Relaxed structures: P63/mmc Hf2S(0001) on P-6m2 WC(10-10)

5 cells of Hf2S(0001) on 6 of WC(10-10), with [1-100] along [1-210]; the film is strained by +1.0% and −0.3% in the plane and −0.3% along its normal. The learned potential PET-MAD placed the film on the substrate, for up to three pairs of terminations. DFT then relaxed up to 6 Å on each side of the interface, with the rest of the substrate held and the rest of the film rigid, and the same atoms of each slab alone.

The interface (30 C, 20 Hf, 10 S and 30 W atoms), relaxed in r2SCAN+rVV10:
90
Lattice="0 5.8098 0 -8.4986 -2.9049 0 0 0 35.84" pbc="T T F"
W -5.668 0 6.654
W -2.835 0 6.654
W -0.002 0 6.654
W -5.668 2.905 6.654
W -2.835 2.904 6.654
W -0.002 2.904 6.654
C -7.086 -1.453 7.38
C -4.253 -1.453 7.38
C -7.086 1.452 7.38
C -4.253 1.452 7.38
C -1.42 1.452 7.38
C -1.42 4.357 7.38
W -5.667 -1.452 9.085
W -5.667 1.452 9.085
W -2.834 1.453 9.085
W -0.002 1.452 9.085
W -2.834 4.357 9.085
W -0.002 4.357 9.085
C -7.087 0 9.941
C -4.254 0 9.941
C -1.421 0 9.941
C -7.087 2.905 9.941
C -4.254 2.905 9.941
C -1.421 2.905 9.941
W -5.666 0 11.615
W -2.833 0 11.615
W 0 0 11.615
W -5.666 2.905 11.615
W -2.833 2.905 11.615
W 0 2.905 11.615
C -7.082 -1.452 12.454
C -4.249 -1.452 12.454
C -7.082 1.453 12.454
C -4.249 1.453 12.454
C -1.416 1.453 12.454
C -1.416 4.357 12.454
W -5.666 -1.452 14.123
W -5.665 1.453 14.123
W -2.831 1.451 14.134
W -0.002 1.451 14.135
W -2.832 4.357 14.133
W -0.001 4.358 14.133
C -7.091 0.004 14.958
C -4.247 -0.009 14.964
C -1.416 -0.01 14.985
C -7.085 2.897 14.966
C -4.24 2.908 14.957
C -1.417 2.915 14.973
W -5.676 -0.018 16.624
W -5.654 2.887 16.626
W -2.838 -0.006 16.671
W -8.494 2.899 16.672
W -2.824 2.887 16.654
W -0.009 2.886 16.656
C -1.415 1.447 17.25
C -7.107 -1.454 17.291
C -4.225 1.454 17.291
C -4.357 -1.435 17.541
C -6.971 1.468 17.547
C -1.418 4.376 17.646
Hf -6.416 -1.686 19.294
Hf -8.294 1.241 19.322
Hf -4.929 1.212 19.293
Hf -3.042 4.142 19.321
Hf -1.42 1.242 19.36
Hf -8.202 -2.647 21.727
Hf -6.528 0.265 21.721
Hf -3.139 0.256 21.726
Hf -4.814 3.168 21.721
Hf -1.42 3.197 21.756
S -8.215 -0.694 23.476
S -4.823 -0.687 23.469
S -6.515 2.218 23.47
S -3.125 2.211 23.476
S -1.42 5.139 23.479
Hf -8.219 -2.633 25.221
Hf -6.52 0.272 25.221
Hf -3.12 0.272 25.221
Hf -4.82 3.177 25.221
Hf -1.421 3.177 25.221
Hf -6.519 -1.677 27.628
Hf -8.219 1.228 27.628
Hf -4.819 1.228 27.628
Hf -1.42 1.228 27.628
Hf -3.119 4.133 27.628
S -8.221 -0.72 29.157
S -4.822 -0.72 29.157
S -6.521 2.185 29.157
S -3.122 2.185 29.157
S -1.422 5.09 29.157

The strained slab of P63/mmc Hf2S(0001) alone (20 Hf and 10 S atoms), relaxed in r2SCAN+rVV10:
30
Lattice="0 5.8098 0 -8.4986 -2.9049 0 0 0 23.04" pbc="T T F"
Hf -6.518 -1.691 6.629
Hf -8.218 1.214 6.629
Hf -4.819 1.214 6.629
Hf -1.419 1.214 6.629
Hf -3.119 4.119 6.629
Hf -8.217 -2.643 8.946
Hf -6.517 0.261 8.946
Hf -3.118 0.261 8.946
Hf -4.817 3.166 8.946
Hf -1.418 3.166 8.946
S -8.217 -0.7 10.715
S -4.818 -0.7 10.715
S -6.518 2.205 10.715
S -3.118 2.205 10.715
S -1.419 5.11 10.715
Hf -8.22 -2.646 12.47
Hf -6.52 0.259 12.47
Hf -3.121 0.259 12.47
Hf -4.821 3.164 12.47
Hf -1.421 3.164 12.47
Hf -6.519 -1.69 14.878
Hf -8.219 1.215 14.878
Hf -4.819 1.215 14.878
Hf -1.42 1.215 14.878
Hf -3.12 4.12 14.878
S -8.222 -0.733 16.407
S -4.822 -0.733 16.407
S -6.522 2.172 16.407
S -3.123 2.172 16.407
S -1.423 5.077 16.407
